Relaxed surfaces of NbCu (P4/nmm)

Miller indices refer to the conventional cell with roughly a = 3.1 Å, c = 6.0 Å. A slab's termination, or an adsorbate's site, needn't be the most stable one. Unless it was free, the lattice is the bulk crystal's, which may come from another functional.

A (103) slab (14 Cu and 14 Nb atoms), relaxed in r2SCAN+rVV10 with the first 10 atoms held:
28
Lattice="3.2597 0 0 0 11.2986 0 0 0 25.7893" pbc="T T F"
Cu 0.815 8.091 10.896
Nb 2.445 10.217 11.316
Nb 0.815 1.121 11.869
Cu 2.445 3.247 12.288
Cu 0.815 5.269 12.529
Nb 2.445 7.395 12.949
Nb 0.815 9.598 13.501
Cu 2.445 0.425 13.921
Cu 0.815 2.448 14.162
Nb 2.445 4.574 14.581
Cu 2.445 0.317 7.632
Cu 0.815 2.29 7.833
Nb 2.445 4.701 8.127
Nb 0.815 6.749 8.584
Cu 2.445 8.832 9.058
Cu 0.815 10.766 9.27
Nb 2.445 1.684 9.776
Nb 0.815 4.009 10.175
Cu 2.445 6.1 10.668
Nb 0.815 6.884 15.356
Cu 2.445 9.137 15.557
Cu 0.815 11.108 15.762
Nb 2.445 1.945 16.17
Nb 0.815 4.563 16.708
Cu 2.445 6.826 17.441
Cu 0.815 8.663 17.363
Nb 2.445 10.655 17.873
Nb 0.815 1.426 18.159

A (001) slab (6 Cu and 6 Nb atoms), relaxed in r2SCAN+rVV10:
12
Lattice="3.2597 0 0 0 3.2597 0 0 0 30.5353" pbc="T T F"
Cu 2.445 2.445 7.479
Nb 0.815 0.815 8.829
Nb 2.445 2.445 10.363
Cu 0.815 0.815 11.824
Cu 2.445 2.445 13.039
Nb 0.815 0.815 14.487
Nb 2.445 2.445 16.049
Cu 0.815 0.815 17.496
Cu 2.445 2.445 18.712
Nb 0.815 0.815 20.172
Nb 2.445 2.445 21.707
Cu 0.815 0.815 23.056
